Relaxed crystal structures

Pt3In5 (I4/m), relaxed in r2SCAN:
{"group": "I4/m", "cell": {"a": 10.118, "c": 6.49}, "sites": [["Pt", "2a", 0, 0, 0], ["Pt", "2b", 0, 0, 0.5], ["Pt", "8h", 0.2956, 0.0947, 0], ["In", "16i", 0.1029, 0.2048, 0.2589], ["In", "4d", 0, 0.5, 0.25]]}

Pt3Ga5 (I4/m), relaxed in r2SCAN:
{"group": "I4/m", "cell": {"a": 9.434, "c": 5.992}, "sites": [["Pt", "2a", 0, 0, 0], ["Pt", "2b", 0, 0, 0.5], ["Pt", "8h", 0.2925, 0.0878, 0], ["Ga", "16i", 0.107, 0.2083, 0.2667], ["Ga", "4d", 0, 0.5, 0.25]]}

Pt3In5 (P4/nmm), relaxed in r2SCAN:
{"group": "P4/nmm", "origin": 1, "cell": {"a": 4.532, "c": 16.236}, "sites": [["Pt", "2c", 0, 0.5, -0.0068], ["Pt", "2c", 0, 0.5, 0.204], ["Pt", "2c", 0, 0.5, 0.5986], ["In", "4f", 0, 0, 0.1063], ["In", "4f", 0, 0, 0.303], ["In", "2b", 0, 0, 0.5]]}

Pt3In5 (I4/mmm), relaxed in r2SCAN:
{"group": "I4/mmm", "cell": {"a": 4.546, "c": 32.273}, "sites": [["Pt", "2a", 0, 0, 0], ["Pt", "2b", 0, 0, 0.5], ["Pt", "4e", 0, 0, 0.1016], ["Pt", "4e", 0, 0, 0.2994], ["In", "8g", 0, 0.5, 0.0528], ["In", "8g", 0, 0.5, 0.1514], ["In", "4d", 0, 0.5, 0.25]]}

Pt3Sn5 (I4/m), relaxed in r2SCAN:
{"group": "I4/m", "cell": {"a": 10.38, "c": 6.511}, "sites": [["Pt", "2a", 0, 0, 0], ["Pt", "2b", 0, 0, 0.5], ["Pt", "8h", 0.303, 0.0926, 0], ["Sn", "16i", 0.103, 0.2016, 0.2531], ["Sn", "4d", 0, 0.5, 0.25]]}

Pt3In5 (C2/m), relaxed in r2SCAN:
{"group": "C2/m", "cell": {"a": 15.038, "b": 4.538, "c": 11.156, "beta": 119.15}, "sites": [["Pt", "2a", 0, 0, 0], ["Pt", "2c", 0, 0, 0.5], ["Pt", "4i", 0.2023, 0, 0.3022], ["Pt", "4i", 0.4025, 0, 0.0972], ["In", "4i", 0.2066, 0, 0.0534], ["In", "4i", -0.0003, 0, 0.256], ["In", "4i", 0.6066, 0, 0.1605], ["In", "4i", 0.4017, 0, 0.3497], ["In", "4i", 0.8008, 0, 0.4512]]}

Pt3In5 (R-3m), relaxed in r2SCAN:
{"group": "R-3m", "cell": {"a": 4.565, "c": 55.443}, "sites": [["Pt", "3a", 0, 0, 0], ["Pt", "3b", 0, 0, 0.5], ["Pt", "6c", 0, 0, 0.1008], ["Pt", "6c", 0, 0, 0.2992], ["In", "6c", 0, 0, 0.052], ["In", "6c", 0, 0, 0.1505], ["In", "6c", 0, 0, 0.2488], ["In", "6c", 0, 0, 0.3516], ["In", "6c", 0, 0, 0.4501]]}

Pt3In5 (R-3m), relaxed in r2SCAN:
{"group": "R-3m", "cell": {"a": 4.531, "c": 28.139}, "sites": [["Pt", "3a", 0, 0, 0], ["Pt", "6c", 0, 0, 0.2005], ["In", "3b", 0, 0, 0.5], ["In", "6c", 0, 0, 0.097], ["In", "6c", 0, 0, 0.2992]]}
